Relaxed crystal structures

KCoN (Pnma), relaxed in r2SCAN:
{"group": "Pnma", "cell": {"a": 9.616, "b": 4.995, "c": 5.749}, "sites": [["K", "4c", 0.3444, 0.25, 0.9834], ["Co", "4a", 0, 0, 0], ["N", "4c", 0.0673, 0.25, 0.1863]]}

NaCoN (P21/c), relaxed in r2SCAN:
{"group": "P2_1/c", "cell": {"a": 5.66, "b": 5.528, "c": 6.376, "beta": 126.71}, "sites": [["Na", "4e", 0.3624, 0.5576, 0.2156], ["Co", "4e", 0.0547, 0.109, 0.179], ["N", "4e", 0.1053, 0.1915, 0.9229]]}

CaCoN (P21/c), relaxed in r2SCAN:
{"group": "P2_1/c", "cell": {"a": 5.611, "b": 5.496, "c": 6.539, "beta": 125.87}, "sites": [["Ca", "4e", 0.3265, 0.5732, 0.2096], ["Co", "4e", 0.0874, 0.0985, 0.1846], ["N", "4e", 0.139, 0.1947, 0.9291]]}

SrCoN (Cmcm), relaxed in r2SCAN:
{"group": "Cmcm", "cell": {"a": 5.322, "b": 8.968, "c": 9.045}, "sites": [["Sr", "4a", 0, 0, 0], ["Sr", "4c", 0, 0.3444, 0.25], ["Co", "8f", 0, 0.3421, 0.6168], ["N", "4b", 0, 0.5, 0], ["N", "4c", 0, 0.8078, 0.25]]}

ZrCoPb (P-62m), relaxed in r2SCAN:
{"group": "P-62m", "cell": {"a": 7.307, "c": 3.595}, "sites": [["Zr", "3f", 0.3922, 0, 0], ["Co", "1a", 0, 0, 0], ["Co", "2d", "1/3", "2/3", 0.5], ["Pb", "3g", 0.7309, 0, 0.5]]}

MnCoSn (P63/mmc), relaxed in PBE:
{"group": "P6_3/mmc", "cell": {"a": 4.371, "c": 5.37}, "sites": [["Mn", "2a", 0, 0, 0], ["Co", "2d", "1/3", "2/3", 0.75], ["Sn", "2c", "1/3", "2/3", 0.25]]}
